Relaxed surfaces of CsBSe2 (R-3c)

Miller indices refer to the conventional cell with roughly a = 17.2 Å, c = 9.7 Å. A slab's termination, or an adsorbate's site, needn't be the most stable one. Unless it was free, the lattice is the bulk crystal's, which may come from another functional.

A (10-11) slab (12 B, 12 Cs and 24 Se atoms), relaxed in r2SCAN:
48
Lattice="10.5327 0 0 -3.6618 9.8757 0 0 0 32.607" pbc="T T F"
Se 1.341 5.335 8.506
Se 4.525 4.795 9.218
B 2.92 5.931 9.346
Cs 5.531 1.431 9.949
Cs 0.111 2.263 9.907
B 6.078 5.444 10.214
Se 2.868 7.692 10.274
Se 7.608 4.306 10.375
Cs -0.662 7.083 10.835
Se 6.232 7.255 11.004
B 4.559 8.284 11.06
Se 8.254 0.11 11.952
Se 2.764 0.824 12.264
B 2.83 2.501 13.189
Se 1.199 3.603 13.158
Cs 8.192 3.265 13.914
Se 4.501 2.993 14.105
B 1.28 5.249 14.234
Cs 7.066 8.559 14.247
Se -0.307 6.304 14.394
Cs 1.806 9.344 14.554
B 4.458 4.717 15.064
Se 2.888 5.897 15.153
Se 6.02 5.286 16.002
Se 8.627 0.628 16.605
Se 1.227 0.016 17.454
B -0.343 1.197 17.543
Cs -1.354 6.446 18.053
Se 0.759 9.486 18.213
B 2.835 0.665 18.373
Cs 3.919 7.23 18.36
Se -0.387 2.921 18.502
Cs 6.455 2.649 18.693
Se 2.915 2.311 19.449
B 1.285 3.412 19.418
Se 1.351 5.09 20.342
Se 6.393 5.803 20.655
B 6.426 7.505 21.547
Se 4.753 8.535 21.603
Cs 1.115 8.707 21.772
Se 7.039 1.608 22.232
Se -2.415 8.098 22.333
B 8.569 0.469 22.393
Cs 4.004 3.651 22.7
Cs -1.416 4.483 22.658
B -2.467 9.858 23.261
Se -0.411 1.119 23.388
Se 2.773 0.579 24.101

A (0001) slab (24 B, 24 Cs and 48 Se atoms), relaxed in r2SCAN:
96
Lattice="17.2919 0 0 8.646 14.9753 0 0 0 28.1282" pbc="T T F"
Se 16.398 1.812 8.211
Se 24.816 13.295 8.211
Se 10.662 14.843 8.211
B 15.385 0.123 8.292
B 1.06 1.59 8.292
B 9.492 13.262 8.292
Se 13.478 0.237 8.409
Se 2.112 3.184 8.409
Cs 20.901 6.382 8.385
Cs 12.368 8.659 8.385
Se 10.347 11.554 8.409
Cs 18.607 14.91 8.385
Se 15.144 6.808 10.008
Se 21.116 9.711 10.008
Se 15.616 13.432 10.008
Se 18.175 8.178 10.066
B 16.215 8.385 10.054
B 19.214 9.85 10.054
Se 15.287 10.121 10.066
B 16.446 11.715 10.054
Se 18.413 11.651 10.066
Cs 4.581 1.363 10.175
Cs 13.821 3.285 10.175
Cs 7.536 10.327 10.175
Se 7.69 3.219 11.24
Se 10.659 5.051 11.24
Se 7.588 6.706 11.24
B 9.654 3.357 11.32
B 6.726 4.936 11.32
B 9.558 6.683 11.32
Cs 18.014 4.8 11.441
Cs 12.442 11.95 11.441
Cs 21.42 13.2 11.441
Se 10.658 1.743 11.48
Se 4.827 4.873 11.48
Se 10.453 8.359 11.48
Cs 7.756 0.132 13.234
Cs 13.3 6.651 13.234
Cs 4.882 8.192 13.234
Se 15.279 0.008 13.529
Se 1.014 1.739 13.529
B 16.34 1.665 13.525
Se 15.398 3.333 13.521
Se 23.999 11.669 13.521
Se 9.645 13.228 13.529
B 24.972 13.318 13.525
Se 12.479 14.949 13.521
B 10.564 14.967 13.525
Se 19.185 6.651 14.607
Se 16.278 8.245 14.599
B 18.244 8.318 14.603
Se 13.459 10.01 14.607
B 15.374 9.992 14.603
Se 19.304 9.975 14.599
B 18.258 11.64 14.603
Se 16.293 11.731 14.599
Se 19.231 13.29 14.607
Cs 12.41 1.791 14.894
Cs 3.992 3.332 14.894
Cs 9.536 9.852 14.894
Se 6.839 1.625 16.649
Se 12.465 5.11 16.649
Se 6.634 8.24 16.649
Cs 16.57 5.183 16.687
Cs 21.81 11.759 16.687
Cs 13.496 13.009 16.687
B 7.734 3.301 16.808
B 10.566 5.047 16.808
B 7.638 6.627 16.808
Se 9.704 3.278 16.888
Se 6.633 4.933 16.888
Se 9.602 6.765 16.888
Cs 20.763 6.698 17.954
Cs 12.711 8.62 17.954
Cs 18.402 14.632 17.954
B 15.369 0.133 18.074
Se 13.468 0.273 18.12
B 1.077 1.598 18.074
Se 16.409 1.805 18.062
Se 2.148 3.176 18.12
Se 10.322 11.527 18.12
B 9.492 13.244 18.074
Se 24.816 13.308 18.062
Se 10.651 14.838 18.062
Cs 4.924 1.325 19.743
Cs 13.683 3.602 19.743
Se 15.18 6.799 19.719
Se 21.106 9.746 19.719
Cs 7.331 10.049 19.743
Se 15.591 13.405 19.719
B 16.232 8.394 19.836
B 19.199 9.86 19.836
B 16.445 11.696 19.836
Se 18.186 8.172 19.918
Se 15.276 10.115 19.918
Se 18.414 11.663 19.918

A (01-12) slab (18 B, 18 Cs and 36 Se atoms), relaxed in r2SCAN:
72
Lattice="10.5327 0 0 0 17.2919 0 0 0 30.2026" pbc="T T F"
Cs 3.377 3.503 8.453
Cs 8.643 5.143 8.453
Se 6.713 2.128 9.245
Se 1.447 6.518 9.245
Se 2.878 9.503 9.6
Se 8.145 16.435 9.6
B 8.276 1.093 9.664
B 3.009 7.553 9.664
Se 9.941 2.1 10.076
Se 4.675 6.546 10.076
B 4.415 10.473 10.385
B 9.681 15.465 10.385
Cs 9.931 9.76 10.527
Cs 4.665 16.178 10.527
Se 4.283 12.347 10.572
Se 9.55 13.591 10.572
B 0.873 0.994 10.809
B 6.139 7.652 10.809
Se 6.096 9.596 10.973
Se 0.83 16.342 10.973
Se 2.459 1.89 11.427
Se 7.725 6.756 11.427
Cs 5.547 3.939 12.508
Cs 0.281 4.707 12.508
Cs 6.994 12.504 12.991
Cs 1.727 13.434 12.991
Se 10.236 10.533 14.098
Se 4.969 15.405 14.098
Se 6.473 1.04 14.558
Se 1.206 7.606 14.558
B 1.281 9.575 14.595
B 6.547 16.363 14.595
Cs 2.859 0.924 15.101
B 8.126 1.955 15.101
Se 8.126 3.87 15.101
Se 2.859 4.776 15.101
B 2.859 6.691 15.101
Cs 8.126 7.722 15.101
Se 2.859 10.625 15.101
Se 8.126 15.313 15.101
Se 9.779 1.04 15.645
Se 4.513 7.606 15.645
B 4.438 9.575 15.607
B 9.705 16.363 15.607
Se 6.016 10.533 16.104
Se 0.75 15.405 16.104
Cs 9.258 12.504 17.211
Cs 3.991 13.434 17.211
Cs 0.172 3.939 17.695
Cs 5.438 4.707 17.695
Se 3.26 1.89 18.776
Se 8.526 6.756 18.776
Se 10.156 9.596 19.23
Se 4.889 16.342 19.23
B 4.846 0.994 19.394
B 10.112 7.652 19.394
Se 1.436 12.347 19.631
Se 6.702 13.591 19.631
Cs 6.32 9.76 19.675
Cs 1.054 16.178 19.675
B 1.304 10.473 19.818
B 6.571 15.465 19.818
Se 6.31 2.1 20.127
Se 1.044 6.546 20.127
B 7.976 1.093 20.539
B 2.71 7.553 20.539
Se 2.841 9.503 20.603
Se 8.107 16.435 20.603
Se 9.539 2.128 20.958
Se 4.272 6.518 20.958
Cs 2.342 3.503 21.749
Cs 7.608 5.143 21.749

A (11-20) slab (12 B, 12 Cs and 24 Se atoms), relaxed in r2SCAN:
48
Lattice="10.0699 0 0 3.3566 9.9835 0 0 0 32.7759" pbc="T T F"
Se 7.552 0 8.291
Cs 5.061 2.364 8.464
Cs 3.33 7.619 8.464
Se 2.517 0 10.001
B 7.552 0 10.19
Se 2.199 3.325 10.165
Se 6.192 6.658 10.165
B 2.344 1.652 11.076
Se 7.443 1.746 11.109
Se 11.018 8.237 11.109
B 6.047 8.331 11.076
Cs 9.231 4.992 11.307
Cs 4.196 4.992 12.918
Se 2.401 1.732 13.042
Se 5.99 8.252 13.042
B 7.486 1.667 13.074
B 10.975 8.316 13.074
B 2.517 0 13.97
Se 7.468 3.316 14.042
Se 10.994 6.667 14.042
Se 7.552 0 14.118
Se 2.517 0 15.882
Cs 10.933 3.325 15.909
Cs 7.529 6.659 15.909
Cs 5.851 1.667 16.867
Se 4.196 4.992 16.894
Cs 12.611 8.316 16.867
Se 9.315 1.675 18.734
Se 9.231 4.992 18.658
Se 9.146 8.308 18.734
B 4.196 4.992 18.806
Se 4.312 3.26 19.734
B 9.297 3.325 19.702
Se 4.079 6.723 19.734
B 9.164 6.659 19.702
Cs 2.517 0 19.858
Cs 7.552 0 21.469
Se 9.34 3.245 21.667
B 4.369 3.339 21.699
B 4.023 6.644 21.699
Se 9.121 6.738 21.667
Se 4.514 1.666 22.611
B 9.231 4.992 22.586
Se 3.878 8.317 22.611
Se 4.196 4.992 22.775
Cs 1.652 2.627 24.312
Cs 6.74 7.356 24.312
Se 9.231 4.992 24.485

A (10-11) slab (18 B, 18 Cs and 36 Se atoms), relaxed in r2SCAN with the first 26 atoms held:
72
Lattice="10.5327 0 0 -3.6618 9.8757 0 0 0 40.9633" pbc="T T F"
Se 5.996 5.273 16.061
Se 8.652 0.641 16.546
Se 1.255 0.047 17.423
B -0.314 1.222 17.469
Cs -1.311 6.469 17.96
B 2.824 0.712 18.393
Se -0.392 2.95 18.393
Cs 3.955 7.253 18.393
Se 0.729 9.497 18.393
Cs 6.521 2.588 18.826
B 1.255 3.477 19.316
Se 2.902 2.414 19.362
Se 1.255 5.148 20.239
Se 6.521 6.028 20.724
B 6.521 7.699 21.647
Se 4.874 8.762 21.601
Cs 1.255 8.589 22.138
B 8.614 0.589 22.571
Se 7.047 1.679 22.571
Cs 3.821 3.924 22.571
Se -2.364 8.227 22.571
Cs -1.445 4.708 23.004
B 1.22 0.079 23.495
Se -0.35 1.254 23.54
Se 2.786 0.66 24.417
Se 1.781 5.904 24.903
Se 1.324 5.329 8.517
Se 4.511 4.8 9.221
B 2.902 5.932 9.352
Cs 0.093 2.263 9.926
Cs 5.523 1.438 9.96
B 6.062 5.455 10.215
Se 2.846 7.694 10.277
Se 7.596 4.322 10.381
Cs -0.691 7.123 10.798
Se 6.211 7.269 11
B 4.532 8.29 11.07
Se 8.224 0.107 11.979
Se 2.762 0.832 12.289
B 2.82 2.512 13.21
Se 1.193 3.616 13.172
Cs 8.179 3.296 13.921
Se 4.487 3.006 14.133
B 1.275 5.268 14.236
Cs 7.059 8.538 14.24
Se -0.304 6.342 14.351
Cs 1.787 9.376 14.639
B 4.436 4.719 15.108
Se 2.867 5.902 15.193
Se 4.909 5.275 25.77
B 3.34 6.458 25.855
Cs 5.989 1.801 26.324
Se 8.08 4.835 26.612
Cs 0.717 2.638 26.723
B 6.502 5.909 26.728
Se 3.29 8.171 26.83
Cs -0.403 7.881 27.043
Se 6.583 7.561 27.792
B 4.956 8.665 27.753
Se 8.676 0.469 28.674
Se 3.214 1.194 28.984
B 3.244 2.887 29.893
Se 1.566 3.908 29.963
Cs 8.467 4.053 30.166
Se 0.18 6.855 30.583
Se 4.931 3.483 30.686
B 1.714 5.722 30.748
Cs -2.849 8.914 31.037
Cs 2.254 9.739 31.004
B 4.874 5.245 31.612
Se 3.265 6.377 31.743
Se 6.452 5.848 32.446

A (0001) slab (36 B, 36 Cs and 72 Se atoms), relaxed in r2SCAN with the first 48 atoms held:
144
Lattice="17.2919 0 0 8.646 14.9753 0 0 0 34.8414" pbc="T T F"
Cs 12.521 1.72 14.903
Cs 3.875 3.272 14.903
Se 19.202 6.675 14.903
Se 16.289 8.246 14.903
B 18.248 8.328 14.903
Cs 9.542 9.984 14.903
Se 13.471 9.984 14.903
B 15.38 9.984 14.903
Se 19.298 9.984 14.903
B 18.248 11.639 14.903
Se 16.289 11.721 14.903
Se 19.202 13.292 14.903
Se 6.736 1.683 16.582
B 7.69 3.336 16.582
Se 9.649 3.254 16.582
Se 6.639 4.992 16.582
B 10.558 4.992 16.582
Se 12.466 4.992 16.582
Cs 16.396 4.992 16.582
B 7.69 6.647 16.582
Se 9.649 6.729 16.582
Se 6.736 8.3 16.582
Cs 22.063 11.703 16.582
Cs 13.417 13.255 16.582
Se 2.007 0 18.26
Cs 9.542 0 18.26
Se 13.471 0 18.26
B 15.38 0 18.26
B 0.956 1.656 18.26
Se 16.289 1.738 18.26
Se 1.91 3.309 18.26
Cs 3.875 6.712 18.26
Cs 12.521 8.264 18.26
Se 10.556 11.667 18.26
Se 7.643 13.238 18.26
B 9.602 13.32 18.26
Cs 4.771 1.72 19.938
Cs 13.417 3.272 19.938
Se 15.382 6.675 19.938
Se 18.295 8.246 19.938
B 16.336 8.328 19.938
Cs 7.75 9.984 19.938
Se 15.285 9.984 19.938
B 19.204 9.984 19.938
Se 21.112 9.984 19.938
B 16.336 11.639 19.938
Se 18.295 11.721 19.938
Se 15.382 13.292 19.938
Se 16.379 1.801 8.272
Se 24.835 13.284 8.272
Se 10.662 14.865 8.272
B 15.384 0.103 8.355
B 1.043 1.601 8.355
Cs 20.944 6.361 8.42
Cs 12.329 8.632 8.42
B 9.511 13.272 8.355
Cs 18.603 14.958 8.42
Se 13.475 0.194 8.472
Se 2.076 3.209 8.472
Se 10.387 11.573 8.472
Se 15.142 6.81 10.03
Se 18.174 8.18 10.001
B 16.215 8.385 10.018
Se 21.115 9.708 10.03
B 19.215 9.85 10.018
Se 15.289 10.121 10.001
Se 18.413 11.65 10.001
B 16.446 11.716 10.018
Se 15.619 13.432 10.03
Cs 4.644 1.397 10.122
Cs 13.76 3.323 10.122
Cs 7.534 10.255 10.122
Se 7.693 3.217 11.369
B 9.656 3.359 11.427
B 6.727 4.933 11.427
Se 10.66 5.054 11.369
Se 7.585 6.705 11.369
B 9.555 6.683 11.427
Se 10.667 1.744 11.537
Se 4.823 4.865 11.537
Cs 18.057 4.9 11.508
Se 10.448 8.366 11.537
Cs 12.507 11.863 11.508
Cs 21.312 13.188 11.508
Cs 7.811 0.076 13.311
Cs 13.321 6.727 13.311
Cs 4.806 8.173 13.311
Se 15.283 0.001 13.374
Se 1.006 1.74 13.374
B 16.335 1.661 13.384
Se 15.389 3.323 13.405
Se 24.012 11.666 13.405
Se 9.65 13.234 13.374
B 24.978 13.316 13.384
B 10.562 14.974 13.384
Se 12.475 14.961 13.405
Se 10.549 1.669 21.436
Se 4.817 5.006 21.436
Se 10.572 8.301 21.436
Se 7.64 3.252 21.467
B 9.603 3.331 21.457
Cs 18.127 4.916 21.531
B 6.729 4.993 21.457
Se 10.655 4.99 21.467
Se 7.642 6.733 21.467
B 9.606 6.651 21.457
Cs 12.486 11.794 21.531
Cs 21.263 13.24 21.531
Se 3.823 0.127 23.304
Cs 7.881 0.092 23.333
Se 15.27 3.248 23.304
Cs 13.272 6.779 23.333
Cs 4.785 8.104 23.333
Se 6.844 11.601 23.304
B 1.919 0.058 23.414
B 16.282 1.633 23.414
B 7.737 13.284 23.414
Se 18.245 1.775 23.473
Se 9.707 13.262 23.473
Se 23.924 14.913 23.473
Cs 12.178 1.669 24.72
Cs 4.002 3.594 24.72
Cs 9.758 9.712 24.72
Se 18.965 6.535 24.812
Se 16.171 8.317 24.841
B 18.138 8.251 24.824
Se 19.295 9.846 24.841
B 15.369 10.117 24.824
Se 13.469 10.259 24.812
B 18.369 11.582 24.824
Se 16.409 11.787 24.841
Se 19.442 13.157 24.812
Se 6.57 1.783 26.37
Se 12.463 4.798 26.37
Cs 15.981 5.009 26.422
Se 6.905 8.394 26.37
Cs 22.255 11.335 26.422
Cs 13.64 13.606 26.422
B 7.603 3.391 26.487
B 10.554 4.889 26.487
B 7.781 6.695 26.487
Se 9.559 3.191 26.569
Se 6.63 5.102 26.569
Se 9.749 6.683 26.569
